Relaxed structures from a DFT study of interstitial Mo in SiC (P63mc)

They can include metastable forms and reference structures, such as a clean host or a free molecule. Learned potentials proposed many of the starting structures, and made any amorphous part.

A periodic cell (C48MoSi48, charge -1, net moment 1 μB), relaxed in DD-RSH-CAM:
97
Lattice="0 0 10.0772 9.2335 5.3309 0 0 10.6619 0" pbc="T T T"
Si 4.627 2.719 0.016
Si 1.508 7.979 0.014
Si 4.62 7.981 0.012
Si 7.745 7.979 0.016
Si 3.068 10.674 0.011
Si 6.19 10.683 0.016
C 1.555 2.67 1.886
C 4.623 2.695 1.905
C 0.001 5.324 1.887
C 3.077 5.344 1.886
C 6.167 5.344 1.886
C 1.523 7.988 1.907
C 4.622 8.007 1.892
C 7.722 7.987 1.906
C 0.011 10.656 1.886
C 3.089 10.662 1.892
C 6.159 10.665 1.894
C 7.689 13.333 1.887
Si 0.025 1.767 2.52
Si 3.088 1.784 2.522
Si 1.543 4.445 2.522
Si 7.699 4.446 2.522
Si 4.62 4.47 2.52
Si 3.075 7.114 2.523
Si 6.166 7.114 2.523
Si 1.542 9.77 2.523
Si 4.623 9.778 2.52
Si 7.699 9.768 2.524
Si 6.153 12.447 2.524
Si 9.218 12.431 2.521
C 0.028 1.764 4.4
C 1.542 4.446 4.416
C 7.699 4.446 4.416
C 4.618 4.475 4.401
C 3.08 7.114 4.416
C 6.158 7.115 4.418
C 1.544 9.774 4.417
C 4.625 9.779 4.419
C 7.693 9.772 4.419
C 3.083 12.439 4.418
C 6.154 12.441 4.419
C 9.212 12.428 4.403
Si 1.551 2.669 5.042
Si 4.622 2.7 5
Si 3.077 5.342 5.042
Si 6.164 5.341 5.042
Si 1.521 7.987 5.002
Si 7.727 7.984 5
Si 0.009 10.657 5.043
Si 9.231 10.656 5.045
Si 7.687 13.33 5.045
Si 4.615 8.018 5.061
Si 3.095 10.651 5.062
Si 6.151 10.661 5.065
C 1.562 2.667 6.929
C 4.619 2.8 6.863
C 3.07 5.352 6.931
C 6.167 5.352 6.928
C 1.429 7.933 6.869
C 7.811 7.933 6.863
C 0.013 10.646 6.931
C 9.226 10.647 6.93
C 7.678 13.33 6.931
C 4.62 7.979 6.953
C 3.063 10.673 6.954
C 6.177 10.676 6.959
Si 2.881 8.774 7.494
Si 6.374 8.759 7.532
Si 4.619 11.803 7.528
Si 1.547 0.895 7.579
Si 0.041 3.549 7.553
Si 3.073 3.59 7.559
Si 6.171 3.594 7.553
Si 1.516 6.197 7.561
Si 4.626 6.223 7.579
Si 7.722 6.198 7.557
Si 7.702 11.555 7.574
Si 9.204 14.208 7.562
Mo 4.625 9.776 8.382
C 1.54 0.9 9.461
C 0.034 3.547 9.451
C 3.09 3.585 9.453
C 6.166 3.587 9.451
C 1.529 6.215 9.456
C 4.627 6.215 9.462
C 7.728 6.215 9.453
C 2.961 8.817 9.47
C 6.292 8.827 9.484
C 7.719 11.565 9.461
C 4.637 11.698 9.482
C 9.224 14.211 9.456
Si 1.566 2.675 10.074
Si 0.005 5.319 10.075
Si 3.075 5.349 10.075
Si 6.178 5.351 10.074
Si 0.014 10.651 10.075
Si 7.686 13.339 10.075

A periodic cell (C48MoSi48, charge -2), relaxed in DD-RSH-CAM:
97
Lattice="0 0 10.0772 9.2335 5.3309 0 0 10.6619 0" pbc="T T T"
Si 4.63 2.717 0.013
Si 1.513 7.982 0.006
Si 4.617 7.988 0.011
Si 7.746 7.982 0.013
Si 3.071 10.667 0.01
Si 6.195 10.685 0.017
C 1.555 2.67 1.885
C 4.623 2.695 1.906
C 0.002 5.324 1.887
C 3.078 5.343 1.883
C 6.167 5.344 1.885
C 1.523 7.988 1.904
C 4.622 8.007 1.893
C 7.723 7.988 1.905
C 0.01 10.656 1.883
C 3.09 10.662 1.893
C 6.161 10.666 1.896
C 7.689 13.333 1.887
Si 0.025 1.766 2.522
Si 3.087 1.784 2.528
Si 1.544 4.445 2.525
Si 7.699 4.447 2.525
Si 4.619 4.47 2.523
Si 3.075 7.114 2.525
Si 6.165 7.114 2.527
Si 1.541 9.769 2.525
Si 4.625 9.778 2.523
Si 7.7 9.769 2.529
Si 6.154 12.447 2.53
Si 9.218 12.431 2.525
C 0.028 1.761 4.399
C 1.543 4.446 4.416
C 7.698 4.446 4.416
C 4.615 4.476 4.401
C 3.079 7.111 4.415
C 6.154 7.114 4.419
C 1.54 9.775 4.416
C 4.63 9.781 4.415
C 7.693 9.771 4.422
C 3.08 12.438 4.42
C 6.152 12.44 4.422
C 9.211 12.428 4.405
Si 1.548 2.67 5.045
Si 4.622 2.701 5.006
Si 3.074 5.342 5.045
Si 6.163 5.339 5.045
Si 1.527 7.99 5.011
Si 7.728 7.984 5.005
Si 0.005 10.656 5.045
Si 9.231 10.654 5.049
Si 7.685 13.331 5.049
Si 4.605 8.026 5.069
Si 3.098 10.639 5.068
Si 6.149 10.66 5.072
C 1.561 2.663 6.929
C 4.617 2.804 6.862
C 3.066 5.352 6.935
C 6.163 5.352 6.929
C 1.417 7.928 6.874
C 7.815 7.929 6.86
C 0.012 10.643 6.934
C 9.222 10.646 6.931
C 7.674 13.327 6.932
C 4.622 7.981 6.953
C 3.065 10.675 6.951
C 6.17 10.672 6.963
Si 2.887 8.778 7.444
Si 0.038 3.548 7.542
Si 6.168 3.592 7.543
Si 6.378 8.746 7.534
Si 4.606 11.808 7.529
Si 1.553 0.896 7.582
Si 3.073 3.583 7.556
Si 1.512 6.199 7.559
Si 4.631 6.228 7.581
Si 7.717 6.202 7.553
Si 7.698 11.552 7.572
Si 9.202 14.204 7.561
Mo 4.622 9.779 8.379
C 0.038 3.548 9.448
C 6.169 3.59 9.448
C 1.545 0.901 9.463
C 3.095 3.585 9.452
C 1.532 6.214 9.456
C 4.63 6.218 9.463
C 7.731 6.218 9.451
C 2.963 8.818 9.465
C 6.294 8.836 9.488
C 7.724 11.568 9.461
C 4.644 11.695 9.486
C 9.225 14.212 9.456
Si 1.57 2.676 10.072
Si 0.008 5.319 10.073
Si 3.078 5.35 10.072
Si 6.18 5.353 10.072
Si 0.016 10.653 10.072
Si 7.688 13.341 10.073

A periodic cell (C48MoSi48, charge +4, net moment 2 μB), relaxed in DD-RSH-CAM:
97
Lattice="0 0 10.0772 9.2335 5.3309 0 0 10.6619 0" pbc="T T T"
C 4.732 2.732 1.831
C 1.538 7.874 1.838
C 7.588 8.056 1.839
C 0.022 0.013 1.91
C 1.53 2.662 1.894
C 3.086 5.312 1.887
C 6.173 5.345 1.888
C 4.595 7.998 1.886
C 9.225 10.642 1.886
C 3.07 10.655 1.893
C 6.144 10.678 1.886
C 7.716 13.335 1.888
Si 3.241 1.871 2.151
Si 9.043 7.201 2.358
Si 1.524 9.562 2.358
Si 7.676 4.432 2.539
Si 1.539 4.471 2.532
Si 4.636 4.48 2.522
Si 3.096 7.072 2.522
Si 6.111 7.107 2.521
Si 4.642 9.758 2.532
Si 7.672 9.807 2.522
Si 6.197 12.437 2.522
Si 9.211 12.4 2.522
Mo 1.616 0.933 3.481
C 4.609 4.44 4.407
C 7.662 4.424 4.419
C 1.533 4.478 4.415
C 3.078 7.11 4.41
C 6.153 7.1 4.409
C 9.201 7.107 4.441
C 1.522 9.746 4.441
C 4.645 9.75 4.415
C 7.696 9.773 4.41
C 6.15 12.432 4.407
C 9.226 12.441 4.409
C 3.094 1.786 4.514
Si 4.67 2.696 5.073
Si 3.088 5.342 5.051
Si 6.139 5.334 5.052
Si 9.119 5.265 5.141
Si 1.535 7.942 5.059
Si 4.62 7.972 5.052
Si 7.645 8.02 5.059
Si 6.171 10.665 5.051
Si 9.214 10.676 5.052
Si 7.689 13.31 5.052
Si 1.512 2.811 5.153
Si 3.191 10.566 5.153
C 4.619 2.666 6.941
C 3.081 5.329 6.927
C 6.154 5.334 6.928
C 1.537 7.993 6.932
C 4.613 7.99 6.927
C 7.691 7.996 6.931
C 6.156 10.665 6.927
C 9.226 10.661 6.928
C 7.697 13.323 6.928
C 1.534 2.674 6.975
C 9.226 5.326 6.967
C 3.083 10.652 6.975
Si 1.536 0.886 7.561
Si 3.094 3.57 7.571
Si 6.174 3.564 7.552
Si 1.538 6.202 7.552
Si 4.617 6.217 7.565
Si 7.675 6.226 7.572
Si 3.081 8.854 7.572
Si 6.141 8.891 7.552
Si 9.209 8.902 7.572
Si 4.639 11.555 7.571
Si 7.694 11.551 7.565
Si 9.23 14.194 7.572
C 1.539 0.888 9.446
C 6.186 3.571 9.434
C 1.539 6.194 9.438
C 6.135 8.897 9.438
C 3.084 3.552 9.461
C 4.619 6.218 9.457
C 7.696 6.226 9.463
C 0.007 8.882 9.463
C 3.074 8.872 9.46
C 9.221 8.887 9.46
C 4.619 11.556 9.461
C 7.694 11.552 9.457
Si 0.003 0.001 10.039
Si 1.528 2.666 10.016
Si 4.66 2.69 9.997
Si 1.537 7.956 10.022
Si 7.659 8.014 10.022
Si 3.073 10.652 10.016
Si 3.082 5.332 10.071
Si 6.156 5.337 10.072
Si 4.615 7.989 10.072
Si 6.159 10.665 10.071
Si 9.227 10.664 10.072
Si 7.7 13.324 10.072

A periodic cell (C48MoSi48, charge +2, net moment 2 μB), relaxed in DD-RSH-CAM:
97
Lattice="0 0 10.0772 9.2335 5.3309 0 0 10.6619 0" pbc="T T T"
C 4.723 2.727 1.832
C 1.533 7.852 1.832
C 7.565 8.065 1.832
C 0.003 0.003 1.915
C 1.522 2.688 1.9
C 3.084 5.307 1.891
C 6.168 5.344 1.891
C 4.593 7.99 1.89
C 3.089 10.637 1.899
C 9.216 10.646 1.891
C 6.139 10.681 1.89
C 7.712 13.333 1.891
Si 3.272 1.888 2.402
Si 9.022 7.261 2.422
Si 1.567 9.516 2.424
Si 7.686 4.438 2.537
Si 1.529 4.462 2.537
Si 4.638 4.473 2.526
Si 3.092 7.061 2.527
Si 6.106 7.106 2.526
Si 4.629 9.756 2.537
Si 7.66 9.812 2.527
Si 6.192 12.444 2.526
Si 9.206 12.399 2.527
Mo 1.556 0.899 3.326
C 4.62 4.442 4.415
C 7.676 4.433 4.421
C 1.538 4.471 4.422
C 3.076 7.099 4.417
C 6.148 7.109 4.416
C 9.172 7.144 4.449
C 1.54 9.704 4.449
C 4.641 9.759 4.422
C 7.685 9.778 4.417
C 6.156 12.443 4.416
C 9.23 12.433 4.416
C 3.125 1.805 4.457
Si 3.091 5.334 5.049
Si 6.149 5.338 5.049
Si 4.613 7.981 5.049
Si 6.165 10.672 5.049
Si 9.218 10.667 5.049
Si 7.697 13.319 5.049
Si 4.648 2.684 5.064
Si 1.528 2.759 5.111
Si 9.168 5.294 5.097
Si 1.537 7.957 5.061
Si 7.659 8.015 5.06
Si 3.154 10.606 5.112
C 4.625 2.671 6.941
C 3.082 5.326 6.929
C 6.157 5.336 6.93
C 1.538 7.984 6.94
C 4.61 7.992 6.929
C 7.683 8.002 6.939
C 6.153 10.669 6.929
C 9.226 10.658 6.929
C 7.699 13.326 6.93
C 1.535 2.669 6.958
C 9.232 5.33 6.952
C 3.079 10.657 6.959
Si 1.537 0.887 7.568
Si 3.089 3.56 7.569
Si 6.17 3.562 7.557
Si 1.539 6.201 7.556
Si 4.617 6.218 7.564
Si 7.686 6.225 7.568
Si 0.001 8.874 7.568
Si 3.077 8.867 7.57
Si 6.14 8.894 7.555
Si 9.218 8.893 7.57
Si 4.628 11.557 7.569
Si 7.694 11.552 7.564
C 6.178 3.567 9.441
C 1.538 6.192 9.441
C 6.131 8.899 9.441
C 1.541 0.89 9.461
C 3.081 3.552 9.46
C 4.617 6.218 9.459
C 7.697 6.224 9.463
C 0.005 8.885 9.463
C 3.073 8.88 9.461
C 9.226 8.883 9.461
C 4.616 11.555 9.46
C 7.694 11.552 9.459
Si 4.645 2.682 10.024
Si 1.536 7.96 10.025
Si 7.66 8.013 10.025
Si 0.007 0.004 10.074
Si 1.536 2.664 10.063
Si 3.081 5.326 10.076
Si 6.157 5.335 10.076
Si 4.609 7.992 10.076
Si 3.075 10.661 10.063
Si 6.152 10.668 10.076
Si 9.226 10.658 10.076
Si 7.699 13.327 10.076

A periodic cell (C48MoSi48, charge +3, net moment 3 μB), relaxed in DD-RSH-CAM:
97
Lattice="0 0 10.0772 9.2335 5.3309 0 0 10.6619 0" pbc="T T T"
C 1.545 7.846 1.82
C 7.577 8.06 1.82
C 4.748 13.392 1.819
C 1.546 2.655 1.902
C 3.095 5.3 1.881
C 6.18 5.343 1.88
C 4.598 7.992 1.88
C 9.23 10.631 1.88
C 0.01 10.656 1.902
C 3.082 10.656 1.902
C 6.148 10.675 1.88
C 7.727 13.325 1.88
Si 9.025 7.223 2.371
Si 1.544 9.519 2.371
Si 3.299 12.556 2.373
Si 1.545 4.454 2.529
Si 4.65 4.474 2.515
Si 3.104 7.057 2.515
Si 6.113 7.104 2.515
Si 4.64 9.756 2.53
Si 7.673 9.805 2.515
Si 6.209 12.436 2.515
Si 9.219 12.387 2.516
Si 7.684 15.087 2.529
Mo 1.545 11.543 3.389
C 4.625 4.438 4.403
C 1.546 4.465 4.413
C 0.004 7.097 4.404
C 3.087 7.098 4.404
C 6.157 7.1 4.404
C 9.187 7.132 4.425
C 1.546 9.705 4.425
C 4.65 9.751 4.413
C 7.7 9.77 4.404
C 6.166 12.431 4.403
C 3.137 12.462 4.429
C 7.676 15.082 4.413
Si 3.099 5.331 5.043
Si 6.15 5.332 5.043
Si 4.623 7.974 5.043
Si 6.176 10.663 5.043
Si 9.228 10.662 5.044
Si 7.702 13.305 5.043
Si 1.547 2.768 5.117
Si 1.546 7.937 5.054
Si 7.656 8.015 5.053
Si 3.18 10.6 5.117
Si 4.67 13.347 5.055
Si 9.146 15.931 5.116
C 0.002 5.32 6.921
C 3.091 5.32 6.921
C 6.164 5.33 6.921
C 1.546 7.981 6.929
C 4.619 7.986 6.921
C 7.695 7.993 6.928
C 6.163 10.661 6.921
C 4.632 13.324 6.929
C 7.708 13.318 6.921
C 1.546 2.662 6.952
C 0.005 10.653 6.952
C 3.088 10.653 6.952
Si 1.548 6.193 7.545
Si 6.148 8.888 7.545
Si 6.181 14.218 7.545
Si 3.101 3.557 7.562
Si 4.625 6.213 7.557
Si 7.687 6.22 7.562
Si 0.007 8.861 7.562
Si 3.087 8.861 7.562
Si 9.227 8.888 7.562
Si 1.548 11.544 7.558
Si 7.703 11.543 7.557
Si 4.641 11.551 7.562
C 1.548 6.185 9.429
C 6.14 8.893 9.429
C 1.548 11.544 9.449
C 6.189 14.224 9.429
C 0.004 3.544 9.454
C 3.092 3.544 9.454
C 4.626 6.213 9.45
C 7.704 6.219 9.454
C 0.015 8.876 9.454
C 3.081 8.876 9.454
C 7.704 11.544 9.45
C 4.625 11.55 9.454
Si 1.547 2.655 10.045
Si 1.547 7.949 10.01
Si 7.667 8.01 10.01
Si 0.011 10.657 10.045
Si 3.083 10.657 10.045
Si 4.659 13.341 10.009
Si 0.003 5.321 10.064
Si 3.09 5.321 10.065
Si 6.164 5.33 10.064
Si 4.619 7.987 10.064
Si 6.163 10.661 10.065
Si 7.707 13.319 10.064
